Relaxed structures from a DFT study of an N vacancy near the interface of SiO2 on GaN(1-100)

They can include metastable forms and reference structures, such as a clean host or a free molecule. Learned potentials proposed many of the starting structures, and made any amorphous part.

A periodic cell (Ga80H4N79O70Si35, net moment 1 μB), relaxed in r2SCAN:
268
Lattice="12.7344 0 0 0 10.3688 0 -0.7418 0.9081 25.2844" pbc="T T T"
N 10.904 4.737 0.424
Ga 10.92 2.772 0.615
Ga 1.38 8.05 0.612
Ga 10.921 7.968 0.637
N 10.826 9.925 0.636
N 1.437 10.038 0.607
Ga 1.378 2.812 0.679
N 7.728 4.643 0.731
N 1.396 4.764 0.666
N 4.584 4.814 0.654
Ga 7.728 8.053 0.687
Ga 4.53 2.853 0.832
Ga 4.536 8.049 0.785
N 4.575 10.007 0.808
N 7.656 10.026 0.95
Ga 7.696 2.781 1.275
Ga 12.501 0.258 1.504
Ga 12.484 5.445 1.478
N 12.515 2.205 1.59
Ga 9.349 5.397 1.556
Ga 2.966 5.48 1.603
N 9.335 7.345 1.621
N 12.534 7.397 1.586
Ga 9.339 0.228 1.744
Ga 2.953 0.28 1.702
N 2.928 2.229 1.701
Ga 6.182 5.457 1.654
N 2.914 7.422 1.668
N 6.152 7.394 1.668
N 9.467 2.158 1.751
Ga 6.068 0.309 1.852
Ga 6.261 2.819 3.401
Ga 12.533 2.834 3.428
N 2.975 4.814 3.438
N 9.366 4.783 3.424
N 12.515 4.797 3.352
Ga 12.532 8.018 3.426
N 12.53 9.981 3.377
Ga 2.989 2.86 3.512
N 6.155 4.804 3.476
Ga 2.947 8.028 3.502
Ga 6.162 8.005 3.514
Ga 9.355 7.978 3.469
N 9.362 9.93 3.537
N 2.969 9.984 3.504
Ga 9.409 2.825 3.551
N 6.153 9.958 3.613
Ga 1.359 5.436 4.344
Ga 10.972 0.23 4.391
Ga 1.357 0.255 4.377
N 1.38 2.21 4.389
N 4.619 2.22 4.377
N 10.997 2.185 4.433
Ga 4.562 5.436 4.392
Ga 7.772 5.414 4.385
Ga 10.957 5.427 4.355
N 1.359 7.387 4.41
N 4.547 7.388 4.415
N 7.763 7.365 4.414
N 10.962 7.375 4.391
Ga 7.783 0.228 4.462
Ga 4.549 0.267 4.451
N 7.81 2.174 4.464
Ga 1.379 2.84 6.223
Ga 4.596 2.845 6.221
N 1.372 4.796 6.193
N 4.57 4.797 6.229
N 7.77 4.786 6.229
N 10.948 4.789 6.205
Ga 1.377 8.021 6.25
Ga 10.962 8.012 6.237
N 1.374 9.976 6.215
N 10.959 9.965 6.231
Ga 7.773 2.831 6.269
Ga 10.957 2.833 6.253
Ga 4.554 8.022 6.257
Ga 7.764 8.006 6.256
N 4.554 9.975 6.265
N 7.767 9.955 6.281
N 2.985 2.201 7.117
Ga 2.964 5.433 7.131
Ga 6.173 5.428 7.146
N -0.196 2.193 7.164
N 6.173 2.194 7.16
N 9.368 2.194 7.188
Ga -0.207 5.43 7.151
Ga 9.364 5.421 7.153
N -0.191 7.381 7.204
N 2.962 7.387 7.195
N 6.152 7.378 7.164
N 9.371 7.372 7.156
Ga -0.197 10.607 7.163
Ga 2.959 10.615 7.156
Ga 6.158 10.607 7.16
Ga 9.37 10.607 7.161
Ga 2.978 2.836 8.948
Ga -0.213 2.836 8.986
Ga 6.173 2.84 8.986
Ga 9.351 2.833 9.024
N -0.214 4.792 8.992
N 2.962 4.794 8.964
N 6.177 4.793 8.987
N 9.36 4.783 8.997
Ga 6.148 8.015 9.003
Ga 9.376 8.015 8.986
N -0.198 9.964 8.994
N 2.962 9.971 8.985
N 6.151 9.965 8.982
N 9.36 9.97 8.992
Ga -0.174 8.016 9.058
Ga 2.963 8.025 9.052
N 1.387 2.177 9.852
N 4.573 2.183 9.859
N 10.943 2.198 9.944
Ga 4.565 5.44 9.87
Ga 7.774 5.405 9.933
Ga 1.379 5.453 9.905
N 7.769 7.357 9.859
N 10.958 7.365 9.95
Ga 1.387 10.581 9.935
Ga 4.556 10.593 9.905
Ga 7.743 10.623 9.874
Ga 10.952 10.607 9.913
N 7.747 2.21 9.95
Ga 10.936 5.411 9.951
N 4.555 7.39 9.977
N 1.409 7.398 10.077
Ga 1.385 2.866 11.631
Ga 7.777 8.032 11.644
Ga 4.556 2.844 11.657
N 1.365 4.829 11.715
N 4.566 4.801 11.674
N 4.535 9.957 11.725
N 7.726 9.977 11.674
N 10.952 9.95 11.728
Ga 7.718 2.832 11.811
Ga 10.947 2.846 11.78
N 7.791 4.774 11.795
N 10.911 4.793 11.803
Ga 4.578 8.023 11.842
Ga 10.96 8.001 11.772
N 1.391 9.93 11.759
Ga 1.415 8.01 12.013
N 2.956 2.223 12.517
N -0.155 2.143 12.61
N 9.341 2.146 12.644
Ga 2.988 5.41 12.65
Ga 6.151 5.377 12.649
N 6.253 7.332 12.61
Ga 9.329 10.581 12.595
N 6.092 2.139 12.715
N 9.324 7.418 12.651
Ga -0.197 10.542 12.695
Ga 6.137 10.544 12.665
Ga 2.966 10.611 12.719
Ga -0.209 5.363 12.751
Ga 9.347 5.435 12.811
N -0.24 7.317 12.906
N 3.103 7.366 13.105
H 9.367 2.422 13.629
Si 0.04 2.754 14.244
Si 2.898 2.86 14.16
O 2.887 4.446 14.152
O 5.993 4.409 14.181
O 6.094 9.537 14.191
O 9.165 9.773 14.193
H 2.893 10.279 14.195
Si 5.76 2.836 14.32
O -0.189 4.335 14.256
Si 6.374 7.964 14.257
Si 9.22 8.177 14.258
O -0.219 9.608 14.272
Si 12.154 8.068 14.512
O 9.471 5.019 14.586
O 1.512 2.296 14.783
O 4.277 2.352 14.819
O 5.21 7.079 14.95
Si 3.63 7.475 14.886
O 7.831 7.596 14.893
O 10.608 7.748 14.943
O 11.653 1.911 15.049
O 6.681 2.146 15.418
O 3.67 8.909 15.687
O 2.849 6.436 15.841
O 0.168 7.364 15.751
Si 9.369 4.697 16.16
O 7.906 4.127 16.513
Si 11.367 2.268 16.596
O 10.392 3.526 16.602
Si 7.266 2.695 16.814
O 8.235 1.469 17.141
O 9.621 5.867 17.244
O 0.037 2.67 17.272
Si 3.887 9.152 17.293
O 10.762 1.009 17.405
Si 0.097 7.573 17.37
Si 2.783 6.399 17.472
O 0.403 9.152 17.564
O 2.79 10.284 17.679
O 1.24 6.568 17.932
O 3.628 7.691 17.969
O 5.28 9.622 17.996
O 6.277 2.948 18.052
O 3.415 5.074 18.144
Si 9.349 1.071 18.197
O 11.478 7.295 18.186
Si 1.431 9.958 18.499
Si 10.116 6.541 18.621
Si 0.432 2.468 18.823
O 9.002 10.027 18.817
O 0.798 0.926 19.106
O 1.659 3.417 19.114
O 8.928 7.509 19.128
O 9.409 2.246 19.314
Si 3.102 4.019 19.343
O 4.171 2.824 19.432
Si 5.755 2.556 19.52
Si 5.611 9.847 19.596
O 1.823 8.943 19.672
O 6.057 1.011 19.83
O 11.951 2.924 19.766
Si 8.522 8.889 19.838
O 10.443 5.611 19.933
O 6.906 8.957 20.043
Si 10.584 2.394 20.423
O 4.276 9.598 20.508
O 6.445 3.399 20.728
O 3.086 4.713 20.793
Si 2.9 8.781 20.849
O 10.863 0.905 20.957
O 3.364 7.262 20.988
O 8.171 5.353 21.155
O 9.374 9.086 21.219
Si 9.771 5.092 21.324
O 5.477 5.764 21.276
O 10.083 3.504 21.479
Si 6.721 4.757 21.556
Si 3.876 5.871 21.554
O 11.992 8.987 21.814
Si 10.649 9.916 21.805
O 2.01 9.179 22.132
O 10.356 5.777 22.708
Si 0.537 9.293 22.8
O 3.462 5.739 23.127
O 0.237 10.873 23.147
O 6.785 4.588 23.179
O 10.379 10.454 23.3
O 2.582 0.883 23.824
O 8.137 0.998 23.882
O 5.4 11.173 23.9
O 8.266 6.583 23.955
Si 9.876 6.481 24.101
O 5.64 6.731 24.11
O 0.543 8.425 24.161
Si 9.717 1.132 24.298
Si 1.053 1.293 24.267
Si 6.922 5.779 24.27
O 10.164 2.67 24.368
O 0.761 2.859 24.366
Si 4.05 6.571 24.37
O 10.417 7.954 24.355
Si 3.967 1.324 24.497
O 3.932 2.926 24.548
O 3.498 8.058 24.511
H 7.048 8.793 24.455
Si 6.769 1.324 24.652
O 6.606 2.866 24.996
H 0.687 6.019 24.987

A periodic cell (Ga80H4N79O70Si35, charge +1), relaxed in r2SCAN:
268
Lattice="12.7344 0 0 0 10.3688 0 -0.7418 0.9081 25.2844" pbc="T T T"
N 10.88 4.701 0.436
Ga 4.202 3.084 0.53
Ga 10.858 2.739 0.615
N 4.5 4.937 0.593
Ga 10.919 7.933 0.649
Ga 1.374 8.087 0.6
N 1.473 10.081 0.601
Ga 1.294 2.827 0.702
N 7.653 4.532 0.74
N 1.369 4.777 0.674
Ga 7.748 7.998 0.679
N 10.856 9.89 0.65
Ga 4.567 8.11 0.825
N 7.725 9.975 0.915
N 4.669 10.096 0.873
Ga 7.626 2.636 1.152
Ga 12.512 0.241 1.514
Ga 12.451 5.443 1.489
N 12.469 2.19 1.597
Ga 9.312 5.336 1.553
Ga 6.15 5.436 1.64
Ga 2.911 5.559 1.615
N 9.33 7.291 1.626
N 12.544 7.394 1.585
Ga 9.376 0.201 1.75
Ga 2.987 0.308 1.704
N 2.945 2.271 1.661
N 6.16 7.376 1.679
N 2.918 7.484 1.66
N 9.396 2.139 1.767
Ga 6.224 0.269 1.884
Ga 12.514 2.832 3.439
N 6.145 4.748 3.446
N 2.965 4.833 3.42
N 9.351 4.76 3.424
N 12.505 4.792 3.354
Ga 12.531 8.012 3.431
N 12.538 9.975 3.379
Ga 6.212 2.776 3.468
Ga 2.979 2.885 3.498
Ga 9.352 7.949 3.472
Ga 2.944 8.042 3.512
Ga 6.17 7.987 3.53
N 9.366 9.907 3.539
N 2.975 10.001 3.496
Ga 9.401 2.812 3.556
N 6.17 9.945 3.63
Ga 10.976 0.212 4.401
Ga 1.359 0.256 4.382
N 1.381 2.214 4.366
N 4.586 2.201 4.368
N 7.789 2.171 4.445
N 10.984 2.169 4.433
Ga 1.347 5.438 4.353
Ga 4.556 5.429 4.389
Ga 7.764 5.392 4.385
Ga 10.945 5.417 4.36
N 7.76 7.341 4.419
N 1.361 7.388 4.408
N 4.548 7.38 4.41
N 10.961 7.363 4.39
Ga 4.548 0.245 4.46
Ga 7.801 0.214 4.482
Ga 1.375 2.835 6.22
Ga 4.585 2.836 6.232
N 1.369 4.789 6.188
N 4.566 4.786 6.216
N 7.762 4.774 6.222
N 10.943 4.778 6.202
Ga 10.961 8 6.244
N 1.377 9.972 6.21
N 10.961 9.953 6.232
Ga 7.769 2.823 6.273
Ga 10.952 2.823 6.259
Ga 1.376 8.017 6.257
Ga 4.553 8.009 6.267
Ga 7.764 7.992 6.267
N 7.771 9.944 6.287
N 4.554 9.963 6.263
N 2.979 2.192 7.111
N 6.167 2.183 7.149
Ga 2.96 5.426 7.135
N -0.197 2.185 7.156
N 9.361 2.182 7.18
Ga 6.168 5.418 7.151
Ga 9.36 5.41 7.157
Ga 12.523 5.421 7.156
N -0.192 7.372 7.203
N 2.961 7.378 7.193
N 6.15 7.367 7.164
N 9.371 7.36 7.156
Ga -0.196 10.598 7.17
Ga 2.958 10.605 7.163
Ga 6.159 10.595 7.168
Ga 9.374 10.594 7.173
Ga -0.213 2.827 8.989
Ga 2.974 2.828 8.954
Ga 6.17 2.829 8.989
Ga 9.349 2.824 9.027
N -0.215 4.783 8.99
N 2.961 4.785 8.959
N 6.174 4.782 8.982
N 9.358 4.773 8.993
Ga 6.147 8.005 9.012
Ga 9.377 8.005 8.995
N -0.197 9.956 8.993
N 2.962 9.962 8.984
N 6.15 9.955 8.982
N 9.362 9.96 8.995
Ga -0.173 8.008 9.066
Ga 2.961 8.016 9.06
N 1.385 2.168 9.851
N 4.571 2.174 9.855
N 7.745 2.2 9.944
N 10.942 2.19 9.94
Ga 1.378 5.445 9.91
Ga 4.562 5.431 9.874
Ga 7.772 5.395 9.936
N 7.768 7.348 9.858
Ga 1.388 10.572 9.942
Ga 4.555 10.583 9.911
Ga 7.743 10.613 9.88
Ga 10.954 10.599 9.919
Ga 10.934 5.402 9.956
N 4.554 7.38 9.978
N 10.959 7.356 9.951
N 1.408 7.39 10.078
Ga 1.386 2.859 11.637
Ga 7.777 8.023 11.648
Ga 4.555 2.836 11.658
N 1.367 4.822 11.716
N 4.564 4.793 11.673
N 4.534 9.948 11.726
N 10.954 9.943 11.729
N 7.727 9.968 11.674
Ga 7.717 2.824 11.812
Ga 10.947 2.839 11.784
N 7.79 4.766 11.79
N 10.911 4.786 11.804
Ga 10.963 7.994 11.779
N 1.391 9.923 11.761
Ga 4.577 8.014 11.852
Ga 1.418 8.004 12.025
N 2.957 2.217 12.519
N -0.155 2.137 12.613
N 9.341 2.138 12.641
Ga 6.151 5.369 12.649
N 6.253 7.324 12.61
N 9.325 7.411 12.65
Ga 9.33 10.573 12.599
N 6.093 2.13 12.708
Ga 2.989 5.404 12.657
Ga -0.197 10.537 12.699
Ga 6.138 10.536 12.667
Ga 2.966 10.606 12.725
Ga -0.209 5.36 12.753
Ga 9.343 5.431 12.811
N -0.237 7.313 12.912
N 3.103 7.359 13.113
H 9.364 2.415 13.626
Si 0.045 2.752 14.248
Si 2.904 2.854 14.165
O 2.895 4.442 14.159
O 5.995 4.4 14.177
O 6.094 9.527 14.19
O 9.166 9.764 14.195
H 2.888 10.27 14.2
Si 5.766 2.826 14.316
O -0.184 4.334 14.255
Si 6.375 7.955 14.26
Si 9.221 8.168 14.261
O -0.221 9.607 14.274
Si 12.155 8.067 14.521
O 9.446 5.028 14.587
O 1.517 2.29 14.784
O 4.286 2.341 14.818
Si 3.634 7.471 14.9
O 7.832 7.588 14.894
O 10.609 7.739 14.944
O 5.212 7.066 14.951
O 11.656 1.92 15.058
O 6.705 2.136 15.398
O 3.688 8.912 15.688
O 0.171 7.38 15.768
O 2.854 6.443 15.868
Si 9.344 4.714 16.162
O 7.888 4.133 16.526
Si 11.367 2.309 16.598
O 10.371 3.546 16.595
Si 7.262 2.69 16.806
O 8.235 1.47 17.153
O 9.601 5.886 17.246
O 0.03 2.755 17.264
Si 3.896 9.179 17.291
O 10.781 1.054 17.426
Si 0.094 7.6 17.386
Si 2.783 6.431 17.5
O 0.391 9.182 17.575
O 2.793 10.312 17.655
O 6.241 2.93 18.019
O 1.242 6.607 17.959
O 3.625 7.73 17.985
O 5.29 9.648 18.001
Si 9.359 1.088 18.202
O 3.417 5.117 18.194
O 11.474 7.302 18.197
Si 1.428 10.017 18.476
Si 10.109 6.549 18.622
Si 0.415 2.537 18.816
O 9.055 10.033 18.823
O 0.805 0.998 19.062
O 8.931 7.519 19.15
O 1.613 3.509 19.161
O 9.386 2.252 19.333
O 4.115 2.794 19.376
Si 3.09 4.032 19.359
Si 5.707 2.567 19.487
Si 5.635 9.866 19.597
O 1.811 9.046 19.688
O 11.921 2.956 19.759
O 6.041 1.04 19.851
O 10.418 5.607 19.934
Si 8.558 8.911 19.85
O 6.944 9.004 20.056
Si 10.57 2.411 20.427
O 4.316 9.568 20.518
O 6.352 3.473 20.679
O 3.16 4.665 20.843
Si 2.91 8.803 20.82
O 3.266 7.245 20.882
O 10.875 0.933 20.978
O 8.146 5.358 21.183
O 9.426 9.097 21.232
Si 9.748 5.091 21.323
O 5.476 5.886 21.251
O 10.061 3.508 21.495
Si 6.665 4.809 21.521
Si 3.87 5.924 21.511
O 12.077 9.027 21.781
Si 10.712 9.923 21.796
O 2.09 9.192 22.157
O 10.333 5.771 22.715
Si 0.603 9.333 22.784
O 6.648 4.615 23.148
O 3.459 5.876 23.103
O 0.353 10.926 23.121
O 10.539 10.424 23.327
O 8.225 11.14 23.825
O 2.673 1.013 23.887
O 5.457 11.131 23.905
O 8.238 6.517 24.007
Si 9.852 6.447 24.111
O 5.648 6.789 24.167
O 0.562 8.471 24.154
Si 9.773 1.058 24.291
Si 1.112 1.346 24.272
Si 6.867 5.747 24.272
Si 4.044 6.73 24.328
O 10.139 2.617 24.383
O 0.846 2.924 24.382
O 10.395 7.918 24.37
H 7.057 8.755 24.448
Si 4.083 1.353 24.546
O 3.555 8.232 24.491
Si 6.885 1.215 24.581
O 4.236 2.961 24.633
O 6.914 2.783 24.817
H 0.646 6.025 24.991

A periodic cell (Ga80H4N79O70Si35, charge +3), relaxed in r2SCAN:
268
Lattice="12.7344 0 0 0 10.3688 0 -0.7418 0.9081 25.2844" pbc="T T T"
Ga 4.191 3.086 0.353
N 10.939 4.762 0.407
O 6.788 1.676 0.504
Ga 11.081 2.825 0.586
N 4.556 4.922 0.573
Ga 7.816 7.924 0.607
Ga 10.976 8.005 0.59
Ga 1.399 8.1 0.6
N 10.887 9.972 0.602
N 1.485 10.088 0.62
Ga 1.379 2.839 0.687
N 7.737 4.662 0.708
N 1.416 4.791 0.652
Ga 4.549 8.08 0.754
N 4.641 10.073 0.773
Ga 8.064 2.869 0.9
N 7.799 9.835 0.914
Ga 12.551 0.274 1.52
Ga 12.515 5.495 1.48
N 12.579 2.223 1.623
N 3.05 2.291 1.631
Ga 6.149 5.446 1.63
Ga 9.434 5.437 1.554
Ga 2.949 5.558 1.603
N 9.399 7.349 1.598
N 6.182 7.386 1.631
N 12.562 7.439 1.574
N 2.944 7.482 1.645
Ga 9.425 0.176 1.734
Ga 3.006 0.325 1.684
N 9.544 2.146 1.674
Ga 6.21 10.37 1.782
N 12.536 4.827 3.338
N 6.174 4.808 3.45
N 9.388 4.794 3.389
N 2.993 4.857 3.408
Ga 12.554 8.043 3.428
N 12.556 10.004 3.373
Ga 2.999 2.916 3.47
Ga 9.456 2.859 3.515
Ga 12.565 2.871 3.453
Ga 6.19 7.987 3.512
Ga 9.392 7.993 3.459
Ga 2.961 8.069 3.494
N 3 10.027 3.473
N 9.394 9.953 3.524
N 6.179 9.993 3.584
Ga 6.189 2.973 3.869
Ga 11.009 0.242 4.407
Ga 1.382 0.279 4.38
N 1.422 2.238 4.358
N 4.576 2.218 4.39
N 7.818 2.196 4.358
N 11.003 2.202 4.401
Ga 1.371 5.469 4.354
Ga 4.539 5.488 4.407
Ga 7.829 5.457 4.384
Ga 10.989 5.45 4.363
N 1.386 7.416 4.391
N 4.57 7.421 4.393
N 7.792 7.388 4.389
N 10.982 7.393 4.377
Ga 7.818 0.227 4.455
Ga 4.555 0.257 4.458
Ga 1.391 2.856 6.224
N 1.386 4.808 6.175
N 4.581 4.806 6.206
N 7.781 4.792 6.192
N 10.957 4.799 6.185
Ga 10.979 8.021 6.247
N 1.392 9.991 6.196
N 4.57 9.986 6.249
N 10.976 9.974 6.22
Ga 7.81 2.849 6.304
Ga 10.973 2.847 6.252
Ga 4.561 2.861 6.304
Ga 1.391 8.036 6.255
Ga 4.568 8.034 6.275
Ga 7.781 8.021 6.268
N 7.78 9.976 6.252
N -0.185 2.199 7.136
N 2.975 2.199 7.126
N 6.188 2.205 7.124
Ga 2.965 5.447 7.147
N 6.17 7.386 7.144
N 9.382 7.38 7.14
N 9.383 2.193 7.159
Ga -0.196 5.438 7.158
Ga 6.185 5.44 7.154
Ga 9.381 5.432 7.162
N -0.177 7.388 7.188
N 2.977 7.396 7.179
Ga -0.18 10.612 7.173
Ga 2.965 10.611 7.172
Ga 6.172 10.611 7.168
Ga 9.39 10.603 7.171
Ga -0.209 2.834 8.988
Ga 2.973 2.836 8.982
Ga 6.181 2.841 9.002
Ga 9.357 2.833 9.037
N -0.211 4.789 8.974
N 2.968 4.791 8.952
N 6.184 4.79 8.966
N 9.362 4.78 8.978
Ga 6.155 8.014 9.016
Ga 9.383 8.013 9
N -0.191 9.962 8.983
N 2.969 9.967 8.979
N 6.158 9.964 8.966
N 9.365 9.968 8.98
Ga -0.166 8.015 9.069
Ga 2.967 8.023 9.068
N 1.382 2.168 9.845
N 4.581 2.178 9.848
N 7.774 7.352 9.849
N 7.752 2.204 9.937
N 10.947 2.191 9.925
Ga 1.378 5.45 9.911
Ga 4.57 5.436 9.878
Ga 7.779 5.401 9.943
N 10.964 7.36 9.94
Ga 1.39 10.572 9.949
Ga 4.562 10.586 9.915
Ga 7.749 10.616 9.884
Ga 10.96 10.6 9.922
Ga 10.941 5.406 9.956
N 4.563 7.384 9.964
N 1.412 7.392 10.065
Ga 1.375 2.854 11.64
Ga 4.557 2.83 11.67
N 1.36 4.815 11.704
N 4.567 4.787 11.665
Ga 7.774 8.02 11.652
N 4.537 9.945 11.718
N 10.952 9.937 11.723
N 7.724 9.965 11.668
Ga 7.714 2.822 11.826
Ga 10.945 2.836 11.783
N 7.787 4.762 11.785
N 10.909 4.781 11.79
Ga 10.961 7.988 11.782
N 1.389 9.917 11.757
Ga 4.576 8.012 11.852
Ga 1.415 7.999 12.034
N 2.949 2.207 12.505
N -0.165 2.127 12.606
N 9.34 2.132 12.634
Ga 2.983 5.395 12.645
N 6.248 7.318 12.604
N 9.321 7.402 12.644
Ga 9.329 10.568 12.601
N 6.092 2.124 12.72
Ga 6.148 5.364 12.657
Ga -0.199 10.527 12.707
Ga 6.137 10.531 12.675
Ga 2.965 10.6 12.723
Ga -0.212 5.352 12.755
Ga 9.345 5.422 12.813
N -0.243 7.303 12.902
N 3.094 7.349 13.091
H 9.373 2.412 13.619
O 2.872 4.43 14.138
Si 0.025 2.738 14.248
Si 2.882 2.844 14.156
O -0.2 4.32 14.249
O 5.987 4.391 14.178
O 6.08 9.517 14.188
O 9.15 9.757 14.189
H 2.9 10.255 14.196
Si 5.745 2.821 14.335
Si 6.362 7.946 14.261
Si 9.209 8.161 14.26
O -0.219 9.585 14.273
Si 12.144 8.047 14.521
O 9.472 4.972 14.57
O 1.498 2.275 14.773
O 4.258 2.332 14.807
O 5.193 7.056 14.937
Si 3.613 7.449 14.883
O 7.821 7.572 14.885
O 10.596 7.729 14.937
O 11.637 1.897 15.05
O 6.63 2.128 15.456
O 3.639 8.883 15.68
O 2.826 6.405 15.825
O 0.144 7.326 15.755
Si 9.359 4.665 16.148
O 7.896 4.098 16.497
Si 11.352 2.241 16.603
O 10.394 3.513 16.62
Si 7.243 2.684 16.838
O 8.194 1.443 17.159
O 9.582 5.855 17.217
O 0.028 2.611 17.29
Si 3.839 9.117 17.287
O 10.731 0.981 17.401
Si 0.059 7.518 17.377
Si 2.753 6.36 17.455
O 0.341 9.1 17.581
O 2.732 10.234 17.683
O 1.214 6.519 17.927
O 3.6 7.65 17.963
O 5.227 9.606 17.987
O 6.3 2.976 18.113
O 3.384 5.03 18.127
Si 9.32 1.039 18.193
O 11.451 7.229 18.212
Si 1.379 9.898 18.506
Si 10.065 6.503 18.603
Si 0.42 2.406 18.84
O 8.971 9.995 18.821
O 0.754 0.858 19.145
O 1.667 3.326 19.147
O 8.875 7.464 19.127
O 9.389 2.209 19.322
Si 3.077 4.004 19.344
O 4.192 2.862 19.525
Si 5.762 2.531 19.554
Si 5.561 9.831 19.576
O 1.79 8.859 19.667
O 6.045 0.979 19.822
O 11.944 2.889 19.785
Si 8.454 8.85 19.809
O 10.348 5.551 19.922
O 6.839 8.915 20.027
Si 10.568 2.367 20.417
O 4.217 9.639 20.503
O 6.465 3.285 20.836
O 3.008 4.773 20.77
Si 2.863 8.795 20.85
O 10.836 0.886 20.989
O 3.432 7.319 21.111
O 9.284 9.049 21.214
Si 9.749 5.042 21.331
O 8.133 5.292 21.32
O 5.452 5.641 21.415
O 10.062 3.46 21.503
Si 3.843 5.86 21.562
Si 6.7 4.636 21.653
Si 10.515 9.914 21.806
O 11.866 9.004 21.925
O 1.922 9.227 22.105
O 10.381 5.754 22.7
Si 0.469 9.319 22.806
O 3.418 5.753 23.16
O 0.154 10.897 23.223
O 6.759 4.468 23.35
O 10.032 10.506 23.258
O 2.584 0.856 23.824
O 5.465 0.878 23.888
O 8.286 6.576 23.938
Si 9.908 6.495 24.054
O 5.652 6.78 24.067
O 8.132 1.685 24.151
Si 6.92 5.829 24.226
O 0.547 8.446 24.174
Si 1.062 1.314 24.266
Si 9.764 1.288 24.306
O 3.965 2.958 24.33
Si 4.047 6.696 24.289
O 10.424 7.974 24.323
Si 3.977 1.348 24.426
O 10.47 2.722 24.357
O 0.902 2.906 24.381
O 3.553 8.198 24.429
H 7.108 8.725 24.369
Si 6.725 1.325 24.799
H 0.693 6.049 24.972
